Relaxed structures from a DFT study of the reaction Mg(C5H5)2(g) → MgC5H5* + C5H5* (dissociative adsorption; MgC5H5 goes to the P atom and C5H5 to the In atom) at two bonded surface atoms (bare In and bare P) on clean InP(110)

They can include metastable forms and reference structures, such as a clean host or a free molecule. Learned potentials proposed many of the starting structures, and made any amorphous part.

A slab (C10H22In30MgP30), relaxed in r2SCAN+rVV10 with the first 24 atoms held:
93
Lattice="12.4857 0 0 0 11.7716 0 0 0 27.5" pbc="T T F"
H 0 1.01 6
H 4.162 1.01 6
H 8.324 1.01 6
H 0 6.896 6
H 4.162 6.896 6
H 8.324 6.896 6
H 2.081 3.589 6.261
H 6.243 3.589 6.261
H 10.405 3.589 6.261
H 2.081 9.475 6.261
H 6.243 9.475 6.261
H 10.405 9.475 6.261
In 0 0 7.429
In 4.162 0 7.429
In 8.324 0 7.429
P 2.081 4.414 7.429
P 6.243 4.414 7.429
P 10.405 4.414 7.429
In 0 5.886 7.429
In 4.162 5.886 7.429
In 8.324 5.886 7.429
P 2.081 10.3 7.429
P 6.243 10.3 7.429
P 10.405 10.3 7.429
P -0.001 1.393 9.529
P 4.162 1.391 9.533
P 8.325 1.396 9.53
In 2.081 2.866 9.473
In 6.242 2.867 9.481
In 10.405 2.87 9.479
P 0.001 7.261 9.549
P 4.161 7.279 9.531
P 8.324 7.275 9.531
In 2.072 8.746 9.476
In 6.246 8.749 9.475
In 10.41 8.743 9.475
P 2.081 4.306 11.582
P 6.245 4.308 11.598
P 10.402 4.312 11.587
In 4.163 5.788 11.575
In 8.325 5.796 11.583
In 12.482 5.791 11.627
P 2.079 10.191 11.587
P 6.255 10.19 11.585
P 10.395 10.183 11.588
In 4.171 11.66 11.57
In 8.327 11.685 11.58
In 12.474 11.659 11.56
P 12.447 1.383 13.638
P 4.16 7.315 13.639
P 4.181 1.372 13.655
P 8.338 1.402 13.666
In 2.068 2.783 13.654
In 6.25 2.864 13.744
P 8.329 7.28 13.671
P 12.479 7.258 13.708
In 10.42 8.749 13.739
In 2.045 8.756 13.737
In 6.256 8.766 13.739
In 10.408 2.919 13.755
In 4.237 5.444 15.295
In 8.356 5.389 15.336
In 4.169 11.271 15.338
In 8.319 11.282 15.323
In 12.462 11.281 15.305
P 2.086 4.235 15.717
In 12.467 5.635 15.679
P 2.066 10.057 15.945
P 10.42 4.148 15.976
P 6.261 4.157 15.976
P 6.247 10.024 15.977
P 10.397 10.031 15.972
H 4.413 1.752 17.116
H 12.182 7.663 17.375
H 2.36 7.711 17.564
C 0.312 6.847 17.747
H 2.072 0.576 17.835
C 3.861 1.895 18.038
C 1.717 6.955 17.991
Mg 2.262 3.626 18.143
C 2.622 1.316 18.399
C 12.309 5.778 18.568
H 11.277 5.476 18.663
C 2.08 5.98 18.91
C 4.251 2.785 19.069
H 5.159 3.369 19.083
C 0.9 5.231 19.263
H 3.06 5.873 19.363
C 2.246 1.844 19.661
C 3.255 2.747 20.076
H 0.822 4.494 20.054
H 1.362 1.574 20.221
H 3.27 3.301 21.003

A slab (C10H22In30MgP30), relaxed in r2SCAN+rVV10 with the first 24 atoms held:
93
Lattice="12.4857 0 0 0 11.7716 0 0 0 27.5" pbc="T T F"
H 0 1.01 6
H 4.162 1.01 6
H 8.324 1.01 6
H 0 6.896 6
H 4.162 6.896 6
H 8.324 6.896 6
H 2.081 3.589 6.261
H 6.243 3.589 6.261
H 10.405 3.589 6.261
H 2.081 9.475 6.261
H 6.243 9.475 6.261
H 10.405 9.475 6.261
In 0 0 7.429
In 4.162 0 7.429
In 8.324 0 7.429
P 2.081 4.414 7.429
P 6.243 4.414 7.429
P 10.405 4.414 7.429
In 0 5.886 7.429
In 4.162 5.886 7.429
In 8.324 5.886 7.429
P 2.081 10.3 7.429
P 6.243 10.3 7.429
P 10.405 10.3 7.429
P 4.162 1.382 9.539
P 8.327 1.398 9.529
P 12.482 1.398 9.529
In 2.086 2.86 9.473
In 6.237 2.86 9.473
In 10.405 2.868 9.475
P 4.162 7.277 9.528
P 8.327 7.27 9.539
P 12.483 7.27 9.539
In 2.078 8.748 9.475
In 6.246 8.748 9.475
In 10.405 8.755 9.486
P 2.088 4.291 11.591
P 6.236 4.29 11.591
P 10.404 4.282 11.606
In 4.163 5.776 11.568
In 8.325 5.765 11.579
In 12.484 5.764 11.578
P 2.061 10.217 11.566
P 6.263 10.217 11.566
P 10.405 10.203 11.601
In 4.162 11.671 11.598
In 8.332 11.704 11.59
In 12.478 11.704 11.59
P 4.163 7.385 13.537
P 4.163 1.298 13.726
P 0.03 1.409 13.696
P 8.294 1.409 13.696
In 2.154 2.866 13.741
In 6.173 2.87 13.745
P 0 7.261 13.652
P 8.322 7.26 13.653
In 10.404 8.734 13.731
In 2.055 8.786 13.7
In 6.27 8.788 13.701
In 10.405 2.849 13.763
In 8.323 11.254 15.32
In 12.484 11.252 15.318
In 8.327 5.408 15.359
In 12.474 5.413 15.36
In 4.164 5.873 15.505
In 4.16 11.211 15.507
P 2.184 4.288 15.862
P 6.137 4.279 15.875
P 10.403 4.141 16
P 2.032 9.944 15.969
P 6.29 9.946 15.972
P 10.403 10.01 15.96
H 2.753 1.421 16.551
H 5.492 1.448 16.554
H 4.152 8.06 17.155
C 3.406 1.463 17.409
C 4.835 1.474 17.41
C 4.134 7.098 17.656
Mg 4.106 3.656 17.811
H 1.954 6.806 18.039
H 6.301 6.736 18.06
C 2.973 6.515 18.25
C 5.271 6.479 18.261
C 2.971 1.712 18.732
C 5.263 1.729 18.735
H 1.943 1.77 19.054
H 6.29 1.805 19.059
C 3.381 5.533 19.148
C 4.823 5.509 19.155
C 4.115 1.88 19.542
H 5.448 4.922 19.817
H 2.733 4.961 19.8
H 4.113 2.084 20.603

A slab (C10H22In30MgP30), relaxed in r2SCAN+rVV10 with the first 24 atoms held:
93
Lattice="12.4857 0 0 0 11.7716 0 0 0 27.5" pbc="T T F"
H 0 1.01 6
H 4.162 1.01 6
H 8.324 1.01 6
H 0 6.896 6
H 4.162 6.896 6
H 8.324 6.896 6
H 2.081 3.589 6.261
H 6.243 3.589 6.261
H 10.405 3.589 6.261
H 2.081 9.475 6.261
H 6.243 9.475 6.261
H 10.405 9.475 6.261
In 0 0 7.429
In 4.162 0 7.429
In 8.324 0 7.429
P 2.081 4.414 7.429
P 6.243 4.414 7.429
P 10.405 4.414 7.429
In 0 5.886 7.429
In 4.162 5.886 7.429
In 8.324 5.886 7.429
P 2.081 10.3 7.429
P 6.243 10.3 7.429
P 10.405 10.3 7.429
P 4.162 1.384 9.537
P 8.324 1.397 9.528
P 12.484 1.39 9.54
In 2.084 2.857 9.473
In 6.238 2.859 9.474
In 10.405 2.864 9.478
P 4.164 7.283 9.523
P 8.326 7.269 9.54
P 12.481 7.278 9.526
In 2.078 8.753 9.477
In 6.251 8.755 9.484
In 10.4 8.758 9.486
In 4.174 5.77 11.546
P 2.08 4.299 11.589
P 6.243 4.28 11.603
P 10.398 4.283 11.609
In 8.318 5.779 11.59
In 12.472 5.768 11.553
P 2.08 10.206 11.573
P 6.257 10.213 11.583
P 10.396 10.213 11.592
In 0 11.685 11.602
In 4.167 11.679 11.6
In 8.324 11.705 11.59
P 4.196 7.338 13.566
P 12.474 7.327 13.578
P 4.157 1.307 13.717
P 0.014 1.356 13.732
P 8.318 1.395 13.701
In 2.114 2.81 13.698
P 8.302 7.288 13.661
In 2.1 8.777 13.714
In 10.377 8.773 13.735
In 6.201 2.832 13.752
In 10.42 2.842 13.764
In 6.249 8.835 13.763
In 8.324 5.402 15.319
In 4.269 5.534 15.264
In 12.381 5.513 15.27
In 0.026 11.187 15.38
In 8.289 11.262 15.365
In 4.058 11.38 15.674
P 2.09 4.38 15.76
P 6.231 4.166 15.973
P 10.411 4.165 15.988
P 2.051 9.869 15.977
P 6.211 10.037 16.003
P 10.375 10.009 15.981
H 4.078 2.122 16.692
H 1.345 1.746 16.811
C 3.525 1.405 17.296
C 2.092 1.352 17.492
Mg 2.536 3.508 18.14
C 4.107 0.582 18.31
H 5.167 0.493 18.502
H 4.052 6.193 18.543
C 1.851 0.466 18.555
H 0.873 0.171 18.91
C 3.076 11.767 19.047
C 3.526 5.428 19.099
H 1.439 6.205 19.155
C 2.151 5.44 19.431
H 5.147 3.978 19.602
C 4.108 4.266 19.67
H 3.204 11.071 19.863
C 1.878 4.286 20.21
C 3.092 3.564 20.363
H 0.924 4.021 20.641
H 3.216 2.639 20.906

A slab (C10H22In30MgP30), relaxed in r2SCAN+rVV10 with the first 24 atoms held:
93
Lattice="12.4857 0 0 0 11.7716 0 0 0 27.5" pbc="T T F"
H 0 1.01 6
H 4.162 1.01 6
H 8.324 1.01 6
H 0 6.896 6
H 4.162 6.896 6
H 8.324 6.896 6
H 2.081 3.589 6.261
H 6.243 3.589 6.261
H 10.405 3.589 6.261
H 2.081 9.475 6.261
H 6.243 9.475 6.261
H 10.405 9.475 6.261
In 0 0 7.429
In 4.162 0 7.429
In 8.324 0 7.429
P 2.081 4.414 7.429
P 6.243 4.414 7.429
P 10.405 4.414 7.429
In 0 5.886 7.429
In 4.162 5.886 7.429
In 8.324 5.886 7.429
P 2.081 10.3 7.429
P 6.243 10.3 7.429
P 10.405 10.3 7.429
P -0.001 1.393 9.529
P 4.162 1.391 9.533
P 8.325 1.396 9.53
In 2.081 2.866 9.473
In 6.242 2.867 9.481
In 10.405 2.869 9.478
P 0 7.261 9.55
P 4.16 7.279 9.531
P 8.324 7.276 9.531
In 2.072 8.746 9.476
In 6.245 8.749 9.475
In 10.41 8.743 9.475
P 2.08 4.306 11.583
P 6.244 4.307 11.598
P 10.402 4.312 11.587
In 4.163 5.788 11.574
In 8.325 5.796 11.582
In 12.482 5.791 11.627
P 2.079 10.191 11.586
P 6.255 10.191 11.585
P 10.395 10.184 11.587
In 4.17 11.66 11.571
In 8.327 11.685 11.579
In 12.474 11.66 11.56
P 12.447 1.383 13.639
P 4.161 7.315 13.637
P 4.18 1.372 13.656
P 8.337 1.401 13.665
In 2.068 2.784 13.656
In 6.249 2.864 13.744
P 8.329 7.281 13.67
P 12.479 7.258 13.709
In 10.42 8.75 13.739
In 2.045 8.755 13.736
In 6.256 8.766 13.739
In 10.407 2.917 13.753
In 4.237 5.446 15.294
In 8.355 5.39 15.334
In 4.169 11.271 15.339
In 8.319 11.282 15.323
In 12.462 11.28 15.306
P 2.086 4.238 15.718
In 12.464 5.635 15.679
P 2.066 10.055 15.944
P 10.418 4.147 15.974
P 6.26 4.158 15.974
P 6.247 10.024 15.977
P 10.397 10.031 15.972
H 4.428 1.762 17.118
H 12.162 7.649 17.382
H 2.34 7.71 17.569
H 2.087 0.579 17.824
C 0.295 6.835 17.753
C 3.873 1.902 18.037
C 1.7 6.951 17.996
Mg 2.267 3.631 18.144
C 2.634 1.318 18.393
C 12.298 5.764 18.574
H 11.268 5.455 18.666
C 2.069 5.977 18.915
C 4.256 2.791 19.072
H 5.163 3.378 19.092
C 0.892 5.225 19.27
H 3.049 5.875 19.367
C 2.252 1.842 19.655
C 3.256 2.747 20.075
H 0.817 4.487 20.06
H 1.367 1.567 20.211
H 3.265 3.298 21.004

A slab (C10H22In30MgP30), relaxed in r2SCAN+rVV10 with the first 24 atoms held:
93
Lattice="12.4857 0 0 0 11.7716 0 0 0 27.5" pbc="T T F"
H 0 1.01 6
H 4.162 1.01 6
H 8.324 1.01 6
H 0 6.896 6
H 4.162 6.896 6
H 8.324 6.896 6
H 2.081 3.589 6.261
H 6.243 3.589 6.261
H 10.405 3.589 6.261
H 2.081 9.475 6.261
H 6.243 9.475 6.261
H 10.405 9.475 6.261
In 0 0 7.429
In 4.162 0 7.429
In 8.324 0 7.429
P 2.081 4.414 7.429
P 6.243 4.414 7.429
P 10.405 4.414 7.429
In 0 5.886 7.429
In 4.162 5.886 7.429
In 8.324 5.886 7.429
P 2.081 10.3 7.429
P 6.243 10.3 7.429
P 10.405 10.3 7.429
P -0.001 1.391 9.533
P 4.163 1.394 9.529
P 8.323 1.395 9.531
In 2.081 2.866 9.473
In 6.243 2.87 9.479
In 10.405 2.867 9.481
P 0.001 7.279 9.531
P 4.161 7.261 9.549
P 8.324 7.275 9.531
In 2.09 8.746 9.476
In 6.237 8.743 9.476
In 10.402 8.748 9.476
P 2.081 4.307 11.582
P 6.246 4.312 11.588
P 10.403 4.308 11.598
In 4.166 5.791 11.628
In 8.323 5.796 11.584
In 12.484 5.788 11.575
P 2.083 10.191 11.586
P 6.252 10.183 11.588
P 10.392 10.19 11.586
In 4.174 11.66 11.56
In 8.32 11.685 11.58
In 12.476 11.659 11.57
P 4.201 1.384 13.638
P 0.002 7.316 13.639
P 8.31 1.402 13.666
P 12.467 1.37 13.655
In 2.093 2.783 13.653
In 10.399 2.863 13.743
P 4.169 7.258 13.709
P 8.319 7.28 13.672
In 6.228 8.749 13.741
In 2.116 8.756 13.735
In 10.391 8.767 13.741
In 6.24 2.919 13.756
In 8.294 5.389 15.337
In 12.412 5.445 15.295
In 4.186 11.282 15.305
In 8.329 11.282 15.324
In 12.48 11.272 15.341
P 2.076 4.233 15.717
In 4.181 5.633 15.679
P 2.097 10.056 15.944
P 6.229 4.148 15.977
P 10.389 4.156 15.974
P 6.251 10.032 15.973
P 10.4 10.025 15.979
H 12.28 1.721 17.084
H 4.452 7.662 17.373
H 1.788 7.705 17.559
C 3.838 6.845 17.748
H 2.136 0.578 17.856
C 0.323 1.872 18.018
C 2.433 6.952 17.988
Mg 1.896 3.627 18.143
C 1.564 1.312 18.406
C 4.327 5.779 18.57
H 5.359 5.477 18.665
C 2.069 5.978 18.909
C 12.385 2.76 19.036
H 11.469 3.333 19.029
C 3.25 5.232 19.266
H 1.088 5.869 19.358
C 1.906 1.852 19.673
C 0.877 2.742 20.062
H 3.33 4.498 20.06
H 2.782 1.597 20.253
H 0.835 3.301 20.987

A slab (C10H22In30MgP30), relaxed in r2SCAN+rVV10 with the first 24 atoms held:
93
Lattice="12.4857 0 0 0 11.7716 0 0 0 27.5" pbc="T T F"
H 0 1.01 6
H 4.162 1.01 6
H 8.324 1.01 6
H 0 6.896 6
H 4.162 6.896 6
H 8.324 6.896 6
H 2.081 3.589 6.261
H 6.243 3.589 6.261
H 10.405 3.589 6.261
H 2.081 9.475 6.261
H 6.243 9.475 6.261
H 10.405 9.475 6.261
In 0 0 7.429
In 4.162 0 7.429
In 8.324 0 7.429
P 2.081 4.414 7.429
P 6.243 4.414 7.429
P 10.405 4.414 7.429
In 0 5.886 7.429
In 4.162 5.886 7.429
In 8.324 5.886 7.429
P 2.081 10.3 7.429
P 6.243 10.3 7.429
P 10.405 10.3 7.429
P 0.001 1.398 9.53
P 4.162 1.384 9.537
P 8.32 1.395 9.528
In 2.089 2.864 9.476
In 6.236 2.863 9.474
In 10.401 2.864 9.477
P 0.002 7.273 9.533
P 4.163 7.265 9.546
P 8.324 7.277 9.532
In 2.088 8.746 9.472
In 6.239 8.749 9.481
In 10.406 8.75 9.478
P 2.086 4.302 11.593
P 6.239 4.297 11.588
P 10.392 4.292 11.6
In 4.169 5.787 11.614
In 8.315 5.784 11.575
In 12.475 5.764 11.565
P 2.082 10.197 11.573
P 6.254 10.199 11.589
P 10.405 10.209 11.578
In 0.006 11.684 11.576
In 4.169 11.671 11.592
In 8.325 11.692 11.582
P 8.31 7.288 13.646
P 12.47 7.298 13.611
P 4.189 1.332 13.7
P 0.015 1.396 13.675
P 8.313 1.398 13.679
In 2.139 2.828 13.702
In 6.224 2.89 13.748
P 4.174 7.291 13.67
In 2.091 8.744 13.701
In 6.229 8.781 13.746
In 10.384 8.759 13.708
In 10.41 2.857 13.754
In 8.332 5.408 15.309
In 12.396 5.485 15.324
In 12.45 11.231 15.28
In 8.303 11.269 15.328
In 4.146 11.276 15.494
In 4.217 5.679 15.618
P 2.075 4.317 15.767
P 6.257 4.188 15.938
P 2.03 9.979 15.909
P 10.399 4.155 15.989
P 6.254 9.997 16.004
P 10.38 10.005 15.955
H 2.162 1.221 16.462
H 4.806 1.871 16.528
C 2.774 1.324 17.343
C 4.169 1.633 17.37
H 4.845 7.402 17.494
H 2.198 7.842 17.502
C 4.087 6.7 17.838
Mg 2.97 3.525 18
C 2.706 7.037 18.014
C 2.298 1.336 18.67
C 4.538 1.828 18.727
C 4.37 5.61 18.725
H 5.347 5.184 18.908
C 2.151 6.172 18.938
H 1.288 1.114 18.984
H 5.529 2.081 19.073
H 1.124 6.17 19.274
C 3.18 5.291 19.403
C 3.392 1.646 19.522
H 3.107 4.613 20.248
H 3.351 1.712 20.599
